Relaxed structures from a DFT study of the aqueous half-reaction [SeO3(OH)]⁻ + 2 H⁺ + 2 e⁻ ⇌ [SeO2(OH)]⁻ + H2O

They can include metastable forms and fragments. Learned potentials proposed many of the starting structures.

A dissolved species with 12 outer waters (25 H, 16 O and 1 Se atoms, charge -1, singlet), relaxed in B3LYP-D4 in a continuum of water:
42
pbc="F F F"
Se -0.544 0.161 -1.221
O 0.666 -0.79 -2.017
O -0.736 1.466 -2.199
O 0.067 0.584 0.248
O -1.907 -0.75 -1.092
H 0.711 -1.79 -1.608
O 3.08 -2.818 0.387
H 2.712 -2.066 0.915
H 3.762 -2.42 -0.175
O 3.115 0.522 -1.22
H 3.149 0.361 -0.264
H 2.355 -0.014 -1.523
O 1.695 2.936 -1.672
H 0.863 2.528 -1.989
H 2.268 2.16 -1.481
O -1.631 0.791 2.414
H -1.033 0.759 1.634
H -2.447 1.205 2.051
O -0.618 -1.768 2.973
H -1.126 -0.931 2.883
H 0.289 -1.512 2.699
O -1.955 -2.936 -2.894
H -1.946 -2.155 -2.301
H -1.121 -3.387 -2.692
O -3.678 2.098 1.043
H -4.202 2.747 1.534
H -3.076 2.635 0.464
O -1.329 -2.97 0.574
H -1.653 -2.196 0.067
H -1.088 -2.596 1.457
O 0.534 3.967 0.609
H 0.633 3.308 1.313
H 1.034 3.591 -0.159
O 1.793 -0.857 1.776
H 1.235 -0.328 1.155
H 2.31 -0.208 2.277
O 0.813 -3.089 -1.087
H 0.079 -3.14 -0.416
H 1.657 -3.083 -0.565
O -1.954 3.475 -0.585
H -1.638 2.804 -1.225
H -1.136 3.709 -0.088

A dissolved species with 12 outer waters (25 H, 15 O and 1 Se atoms, charge -1, singlet), relaxed in B3LYP-D4 in a continuum of water:
41
pbc="F F F"
Se 1.021 -0.771 2.544
O 2.066 -1.895 1.854
O 1.382 0.608 1.392
O -0.513 -1.222 2.025
H 1.161 1.473 1.855
O -1.594 3.191 1.228
H -1.258 3.28 0.307
H -1.928 2.26 1.287
O 1.935 -0.933 -2.583
H 2 -1.645 -1.898
H 2.837 -0.592 -2.68
O -2.692 -2.56 -1.717
H -1.985 -2.817 -1.065
H -2.371 -2.875 -2.576
O 0.295 0.719 -1.138
H 0.905 0.188 -1.708
H 0.648 0.626 -0.222
O -2.381 0.146 -1.352
H -1.401 0.269 -1.317
H -2.522 -0.811 -1.556
O -0.55 3.282 -1.375
H 0.153 3.914 -1.585
H -0.123 2.387 -1.371
O 0.705 2.891 2.595
H 1.293 3.632 2.384
H -0.148 3.085 2.116
O -2.484 0.589 1.376
H -2.56 0.402 0.41
H -1.756 -0.008 1.672
O -0.81 -3.166 0.125
H 0.089 -3.192 -0.269
H -0.73 -2.458 0.813
O -2.963 2.542 -2.658
H -2.894 1.636 -2.284
H -2.149 2.968 -2.319
O 4.397 -2.366 3.184
H 3.555 -2.161 2.704
H 5.04 -1.733 2.831
O 1.872 -2.833 -0.633
H 1.983 -2.459 0.288
H 2.473 -3.591 -0.684
